Relaxed surfaces of As4Si27 (I-43m)

Miller indices refer to the conventional cell with roughly a = 10.8 Å. A slab's termination, or an adsorbate's site, needn't be the most stable one. Unless it was free, the lattice is the bulk crystal's, which may come from another functional.

A (100) slab (16 As and 108 Si atoms), relaxed in r2SCAN:
124
Lattice="10.8494 0 0 0 21.6988 0 0 0 24.8338" pbc="T T F"
Si 5.791 16.73 6.824
Si 2.898 13.905 6.859
Si 10.296 15.787 7.03
Si 4.723 21.451 7.091
Si 7.314 18.396 7.559
Si 8.763 14.242 7.751
Si 3.375 19.713 7.757
Si 1.813 3.408 8.046
As 1.936 8.919 8.227
Si 7.168 9.084 8.203
As 9.638 12.101 8.23
As 1.231 20.536 8.232
As 9.001 1.865 8.257
Si 1.254 14.844 8.286
Si 6.7 15.135 8.347
Si 9.382 17.55 8.345
Si 6.531 20.47 8.32
Si 3.662 1.572 8.387
Si 4.215 17.607 8.374
Si 3.648 12.542 8.522
Si 7.304 3.472 8.901
Si 8.828 7.537 8.861
Si 3.513 7.24 9.023
Si 8.061 0.083 9.617
Si 0.053 2.729 9.6
Si 2.617 5.115 9.594
Si 0.106 8.132 9.647
Si 8.13 10.783 9.623
Si 5.413 13.601 9.612
Si 2.68 16.246 9.614
Si 0 18.966 9.579
Si 5.282 2.623 9.738
Si 2.766 10.678 9.681
Si 2.634 0.042 9.809
Si 8.125 5.49 9.783
Si 5.595 8.149 9.772
Si 0.036 13.474 9.769
Si 8.104 16.291 9.883
Si 5.474 18.94 9.882
Si 9.496 20.359 10.925
Si 9.575 4.1 11.023
Si 1.376 6.665 10.992
Si 9.518 9.461 11.014
Si 1.373 12.035 11.046
Si 6.781 12.217 10.977
Si 1.345 17.647 11.022
Si 1.235 1.347 11.109
Si 6.761 1.355 11.097
Si 4.179 9.492 11.115
Si 9.506 14.859 11.132
As 4.103 14.984 11.096
Si 4.037 20.359 11.112
As 4.194 4.204 11.186
As 6.571 6.539 11.315
As 6.67 17.479 11.376
Si 5.425 0 12.417
Si 2.666 2.733 12.407
Si 8.183 2.733 12.427
Si 0 5.437 12.417
Si 2.743 8.068 12.41
Si 8.106 8.068 12.424
Si 0 10.736 12.417
Si 5.425 10.953 12.417
Si 2.71 13.476 12.361
Si 0 16.279 12.417
Si 8.178 19.007 12.366
Si 0 21.614 12.417
Si 8.139 13.476 12.473
Si 2.672 19.007 12.468
As 4.278 6.539 13.519
As 4.18 17.479 13.457
As 6.655 4.204 13.647
Si 9.615 1.347 13.725
Si 4.088 1.355 13.737
Si 6.67 9.492 13.718
Si 1.343 14.859 13.702
As 6.746 14.984 13.738
Si 6.812 20.359 13.722
Si 1.274 4.1 13.811
Si 9.474 6.665 13.842
Si 1.332 9.461 13.819
Si 9.477 12.035 13.788
Si 9.504 17.647 13.811
Si 4.069 12.217 13.857
Si 1.354 20.359 13.909
Si 8.216 0.042 15.025
Si 2.745 16.291 14.951
Si 5.376 18.94 14.952
Si 5.568 2.623 15.096
Si 2.724 5.49 15.051
Si 5.255 8.149 15.062
Si 10.813 13.474 15.064
Si 2.788 0.083 15.216
Si 10.797 2.729 15.234
Si 8.232 5.115 15.24
Si 10.744 8.132 15.187
Si 8.084 10.678 15.152
Si 2.719 10.783 15.211
Si 5.437 13.601 15.222
Si 8.169 16.246 15.22
Si 0 18.966 15.255
Si 7.337 7.24 15.811
Si 3.545 3.472 15.933
Si 2.021 7.537 15.973
Si 7.201 12.542 16.312
Si 7.187 1.572 16.447
Si 9.595 14.844 16.548
Si 4.149 15.135 16.486
Si 1.468 17.55 16.489
Si 6.634 17.607 16.459
Si 4.318 20.47 16.513
As 1.848 1.865 16.577
As 8.913 8.919 16.607
Si 3.681 9.084 16.63
As 1.212 12.101 16.604
As 9.618 20.536 16.602
Si 9.036 3.408 16.788
Si 2.086 14.242 17.083
Si 7.474 19.713 17.077
Si 3.536 18.396 17.275
Si 6.126 21.451 17.743
Si 0.554 15.787 17.804
Si 7.952 13.905 17.974
Si 5.059 16.73 18.01

A (110) slab (16 As and 108 Si atoms), relaxed in r2SCAN:
124
Lattice="9.3959 0 0 -3.132 17.717 0 0 0 29.2234" pbc="T T F"
As -0.76 4.763 7.037
As 5.354 2.416 7.111
Si 2.617 7.567 7.346
Si 3.154 1.955 7.445
Si 6.081 16.829 7.388
Si 0.512 6.597 7.685
Si -1.208 17.671 7.686
Si 5.602 12.376 8.557
Si 2.507 16.404 8.588
As 5.581 5.467 8.731
Si 6.045 7.837 8.651
As -0.703 14.272 8.682
Si 6.18 0.972 8.82
Si 8.572 0.999 8.791
Si -0.073 3.321 8.79
Si 2.387 9.644 8.796
Si 6.337 14.756 8.84
Si 2.263 3.537 8.865
Si 3.166 5.751 8.861
Si -1.019 7.839 8.912
Si 0.209 16.44 9.006
Si 3.43 11.841 9.141
Si 0.138 9.784 9.293
Si 6.143 11.148 10.601
Si 3.121 2.232 10.724
Si 5.473 2.19 10.729
Si 5.472 8.858 10.725
Si 2.32 13.268 10.682
Si 3.143 15.509 10.677
Si 2.318 0.003 10.778
Si 9.333 0.097 10.846
Si 6.218 4.423 10.771
Si 8.564 4.407 10.753
Si 0.002 6.625 10.759
Si -0.884 11.185 10.786
Si -0.038 13.362 10.765
Si 2.362 6.617 10.892
Si 3.112 8.839 10.916
Si 5.482 15.57 10.86
Si 6.272 1.1 12.664
Si -0.039 3.313 12.68
Si 2.323 3.261 12.701
Si 5.465 5.571 12.705
Si -0.756 7.762 12.69
Si 6.28 7.805 12.694
Si 0.009 9.997 12.668
Si 5.457 12.143 12.653
Si 3.098 12.171 12.652
Si -0.803 14.445 12.712
Si 6.23 14.377 12.732
Si 2.387 16.568 12.659
Si 0.026 16.659 12.728
Si 3.103 5.476 12.778
As 8.649 1.052 12.908
As 2.382 9.911 12.896
Si 3.142 2.139 14.612
Si 5.492 2.191 14.612
Si 6.264 4.427 14.612
Si 8.61 4.428 14.612
Si 0.028 6.626 14.612
As 2.415 6.816 14.612
As 5.302 8.858 14.612
Si 6.258 11.046 14.612
Si -0.786 11.091 14.612
Si -0.001 13.311 14.612
Si 2.343 13.276 14.612
Si 3.154 15.477 14.612
As 5.537 15.668 14.612
As -0.986 17.703 14.612
As 8.649 1.052 16.316
As 2.382 9.911 16.327
Si 3.103 5.476 16.445
Si -0.039 3.313 16.544
Si 2.323 3.261 16.522
Si 5.465 5.571 16.519
Si -0.756 7.762 16.533
Si 6.28 7.805 16.529
Si -0.803 14.445 16.511
Si 6.23 14.377 16.491
Si 0.026 16.659 16.495
Si 6.272 1.1 16.559
Si 0.009 9.997 16.555
Si 5.457 12.143 16.571
Si 3.098 12.171 16.571
Si 2.387 16.568 16.564
Si 2.362 6.617 18.331
Si 3.112 8.839 18.307
Si 2.318 0.003 18.446
Si 9.333 0.097 18.377
Si -0.884 11.185 18.438
Si 5.482 15.57 18.363
Si 3.121 2.232 18.5
Si 5.473 2.19 18.494
Si 6.218 4.423 18.452
Si 8.564 4.407 18.471
Si 0.002 6.625 18.465
Si 5.472 8.858 18.499
Si 2.32 13.268 18.541
Si -0.038 13.362 18.459
Si 3.143 15.509 18.546
Si 6.143 11.148 18.622
Si 0.138 9.784 19.93
Si 3.43 11.841 20.083
Si 0.209 16.44 20.217
Si -1.019 7.839 20.311
Si 6.18 0.972 20.404
Si 8.572 0.999 20.432
Si -0.073 3.321 20.433
Si 2.263 3.537 20.359
Si 3.166 5.751 20.362
Si 2.387 9.644 20.428
Si 6.337 14.756 20.383
As 5.581 5.467 20.493
As -0.703 14.272 20.542
Si 6.045 7.837 20.572
Si 2.507 16.404 20.635
Si 5.602 12.376 20.666
Si 0.512 6.597 21.539
Si -1.208 17.671 21.537
Si 3.154 1.955 21.778
Si 6.081 16.829 21.836
Si 2.617 7.567 21.877
As 5.354 2.416 22.112
As -0.76 4.763 22.186

A (110) slab (16 As and 108 Si atoms), relaxed in r2SCAN:
124
Lattice="9.3959 0 0 -3.132 17.717 0 0 0 29.2234" pbc="T T F"
As -0.674 4.739 6.977
As 5.351 2.404 7.096
Si 2.624 7.576 7.348
Si 3.153 1.956 7.448
Si 6.082 16.83 7.393
Si 0.524 6.598 7.672
Si -1.207 17.672 7.686
Si 5.598 12.377 8.566
Si 2.493 16.42 8.633
As 5.566 5.451 8.696
Si 6.051 7.815 8.685
As -0.705 14.26 8.682
Si 6.182 0.983 8.814
Si 8.573 1.004 8.789
Si -0.071 3.325 8.781
Si 2.382 9.645 8.796
Si 6.338 14.754 8.842
Si 2.262 3.54 8.864
Si 3.163 5.758 8.867
Si -1.01 7.832 8.909
Si 0.192 16.431 9.008
Si 3.424 11.837 9.139
Si 0.131 9.788 9.283
Si 6.146 11.153 10.606
Si 3.121 2.233 10.722
Si 5.472 2.197 10.728
Si 8.558 4.407 10.743
Si 5.47 8.867 10.733
Si 2.319 13.261 10.686
Si 3.148 15.497 10.693
Si 2.315 0.005 10.781
Si 9.33 0.1 10.846
Si 6.211 4.436 10.755
Si -0.001 6.623 10.761
Si -0.883 11.181 10.786
Si -0.039 13.358 10.768
Si 2.358 6.621 10.893
Si 3.11 8.842 10.916
Si 5.486 15.571 10.863
Si 6.27 1.106 12.663
Si -0.043 3.316 12.675
Si 2.319 3.263 12.699
Si 5.464 5.57 12.7
Si -0.759 7.761 12.691
Si 6.279 7.805 12.698
Si 0.008 9.995 12.668
Si 5.457 12.146 12.656
Si 3.098 12.168 12.656
Si -0.802 14.445 12.714
Si 6.232 14.378 12.736
Si 2.385 16.573 12.664
Si 0.025 16.659 12.728
Si 3.102 5.478 12.777
As 8.647 1.056 12.908
As 2.38 9.908 12.898
Si 3.137 2.144 14.612
Si 5.488 2.195 14.612
Si 6.26 4.431 14.612
Si 8.607 4.428 14.612
Si 0.028 6.624 14.612
As 2.414 6.813 14.612
As 5.299 8.861 14.612
Si 6.259 11.046 14.612
Si -0.785 11.089 14.612
Si -0.001 13.309 14.612
Si 2.343 13.276 14.612
Si 3.155 15.477 14.612
As 5.538 15.674 14.612
As -0.987 17.706 14.612
As 8.647 1.056 16.315
As 2.38 9.908 16.326
Si 3.102 5.478 16.447
Si -0.043 3.316 16.549
Si 2.319 3.263 16.524
Si 5.464 5.57 16.524
Si -0.759 7.761 16.532
Si 6.279 7.805 16.525
Si -0.802 14.445 16.51
Si 6.232 14.378 16.488
Si 0.025 16.659 16.495
Si 6.27 1.106 16.561
Si 0.008 9.995 16.555
Si 5.457 12.146 16.568
Si 3.098 12.168 16.567
Si 2.385 16.573 16.559
Si 2.358 6.621 18.33
Si 3.11 8.842 18.307
Si 2.315 0.005 18.443
Si 9.33 0.1 18.378
Si -0.883 11.181 18.437
Si 5.486 15.571 18.36
Si 3.121 2.233 18.502
Si 5.472 2.197 18.495
Si 6.211 4.436 18.468
Si 8.558 4.407 18.48
Si -0.001 6.623 18.463
Si 5.47 8.867 18.49
Si 2.319 13.261 18.537
Si -0.039 13.358 18.456
Si 3.148 15.497 18.53
Si 6.146 11.153 18.617
Si 0.131 9.788 19.94
Si 3.424 11.837 20.084
Si 0.192 16.431 20.215
Si -1.01 7.832 20.314
Si 6.182 0.983 20.409
Si 8.573 1.004 20.435
Si -0.071 3.325 20.443
Si 2.262 3.54 20.359
Si 3.163 5.758 20.357
Si 2.382 9.645 20.428
Si 6.338 14.754 20.381
As 5.566 5.451 20.528
Si 6.051 7.815 20.538
As -0.705 14.26 20.541
Si 2.493 16.42 20.591
Si 5.598 12.377 20.657
Si -1.207 17.672 21.538
Si 0.524 6.598 21.551
Si 3.153 1.956 21.775
Si 6.082 16.83 21.831
Si 2.624 7.576 21.876
As 5.351 2.404 22.127
As -0.674 4.739 22.246
